Relaxed structures: Mg2CdHg2Te5

The Hg and Cd atoms of Mg2CdHg2Te5 were arranged in different patterns on the sites that they share. All patterns used one cell of 20 atoms with 6 of these sites, and the atoms and the lattice relaxed.

Mg2CdHg2Te5 (C222), relaxed in r2SCAN+rVV10:
{"group": "C222", "cell": {"a": 6.511, "b": 32.24, "c": 6.507}, "sites": [["Cd", "4g", 0, 0.1992, 0], ["Hg", "2a", 0, 0, 0], ["Hg", "2c", 0, 0.5, 0.5], ["Hg", "4h", 0, 0.3006, 0.5], ["Mg", "4g", 0, 0.4004, 0], ["Mg", "4h", 0, 0.0996, 0.5], ["Te", "4k", 0.25, 0.25, 0.2488], ["Te", "8l", 0.2493, 0.1482, 0.7508], ["Te", "8l", 0.2499, 0.0511, 0.25]]}

Mg2CdHg2Te5 (C2221), relaxed in PBEsol:
{"group": "C222_1", "cell": {"a": 6.495, "b": 32.185, "c": 6.497}, "sites": [["Cd", "4b", 0, 0.4496, 0.75], ["Hg", "4b", 0, 0.0504, 0.75], ["Hg", "4b", 0, 0.25, 0.75], ["Mg", "4b", 0, 0.1502, 0.25], ["Mg", "4b", 0, 0.3498, 0.25], ["Te", "4a", 0.249, 0.5, 0], ["Te", "8c", 0.249, 0.3988, 0.5009], ["Te", "8c", 0.2499, 0.3008, 0.9999]]}

Mg2CdHg2Te5 (C2221), relaxed in r2SCAN:
{"group": "C222_1", "cell": {"a": 6.544, "b": 32.438, "c": 6.546}, "sites": [["Cd", "4b", 0, 0.0508, 0.75], ["Hg", "4b", 0, 0.25, 0.75], ["Hg", "4b", 0, 0.4493, 0.75], ["Mg", "4b", 0, 0.1504, 0.25], ["Mg", "4b", 0, 0.3496, 0.25], ["Te", "4a", 0.2488, 0, 0.5], ["Te", "8c", 0.2491, 0.1019, 0.9991], ["Te", "8c", 0.2499, 0.1988, 0.5001]]}

Mg2CdHg2Te5 (C2221), relaxed in r2SCAN+rVV10:
{"group": "C222_1", "cell": {"a": 6.508, "b": 32.239, "c": 6.51}, "sites": [["Cd", "4b", 0, 0.4492, 0.75], ["Hg", "4b", 0, 0.0506, 0.75], ["Hg", "4b", 0, 0.2499, 0.75], ["Mg", "4b", 0, 0.1504, 0.25], ["Mg", "4b", 0, 0.3496, 0.25], ["Te", "4a", 0.2488, 0.5, 0], ["Te", "8c", 0.2492, 0.3982, 0.5007], ["Te", "8c", 0.2499, 0.3011, 0.9998]]}

Mg2CdHg2Te5 (C2), relaxed in HSE06:
{"group": "C2", "cell": {"a": 6.541, "b": 32.431, "c": 4.625, "beta": 135.0}, "sites": [["Cd", "2b", 0, 0.1993, 0.5], ["Hg", "2b", 0, 0.8008, 0.5], ["Hg", "2b", 0, 0, 0.5], ["Mg", "2b", 0, 0.4004, 0.5], ["Mg", "2b", 0, 0.5995, 0.5], ["Te", "2a", 0, 0.0509, 0], ["Te", "2a", 0, 0.25, 0], ["Te", "2a", 0, 0.449, 0], ["Te", "2a", 0, 0.6483, 0], ["Te", "2a", 0, 0.8518, 0]]}

Mg2CdHg2Te5 (C2), relaxed in PBEsol:
{"group": "C2", "cell": {"a": 6.498, "b": 32.162, "c": 4.595, "beta": 134.99}, "sites": [["Cd", "2a", 0, 0.1995, 0], ["Hg", "2a", 0, 0, 0], ["Hg", "2a", 0, 0.8003, 0], ["Mg", "2a", 0, 0.4002, 0], ["Mg", "2a", 0, 0.5998, 0], ["Te", "2b", 0, 0.0509, 0.5], ["Te", "2b", 0, 0.2497, 0.5], ["Te", "2b", 0, 0.4492, 0.5], ["Te", "2b", 0, 0.649, 0.5], ["Te", "2b", 0, 0.8512, 0.5]]}

Mg2CdHg2Te5 (C2), relaxed in r2SCAN:
{"group": "C2", "cell": {"a": 6.548, "b": 32.41, "c": 4.63, "beta": 134.99}, "sites": [["Cd", "2a", 0, 0.1992, 0], ["Hg", "2a", 0, 0, 0], ["Hg", "2a", 0, 0.8007, 0], ["Mg", "2a", 0, 0.4004, 0], ["Mg", "2a", 0, 0.5996, 0], ["Te", "2b", 0, 0.0512, 0.5], ["Te", "2b", 0, 0.2498, 0.5], ["Te", "2b", 0, 0.4488, 0.5], ["Te", "2b", 0, 0.6483, 0.5], ["Te", "2b", 0, 0.8519, 0.5]]}

Mg2CdHg2Te5 (F222), relaxed in HSE06:
{"group": "F222", "cell": {"a": 6.537, "b": 6.538, "c": 32.465}, "sites": [["Cd", "4b", 0, 0, 0.5], ["Hg", "8g", 0, 0, 0.3007], ["Mg", "8g", 0, 0, 0.0997], ["Te", "4d", 0.25, 0.25, 0.75], ["Te", "8h", 0.25, 0.25, 0.1483], ["Te", "8h", 0.25, 0.25, 0.551]]}

Mg2CdHg2Te5 (F222), relaxed in PBEsol:
{"group": "F222", "cell": {"a": 6.494, "b": 6.495, "c": 32.202}, "sites": [["Cd", "4a", 0, 0, 0], ["Hg", "8g", 0, 0, 0.1995], ["Mg", "8g", 0, 0, 0.4004], ["Te", "4c", 0.25, 0.25, 0.25], ["Te", "8h", 0.25, 0.25, 0.0505], ["Te", "8h", 0.25, 0.25, 0.6486]]}

Mg2CdHg2Te5 (F222), relaxed in r2SCAN:
{"group": "F222", "cell": {"a": 6.543, "b": 6.544, "c": 32.457}, "sites": [["Cd", "4b", 0, 0, 0.5], ["Hg", "8g", 0, 0, 0.3007], ["Mg", "8g", 0, 0, 0.0995], ["Te", "4d", 0.25, 0.25, 0.75], ["Te", "8h", 0.25, 0.25, 0.148], ["Te", "8h", 0.25, 0.25, 0.5509]]}
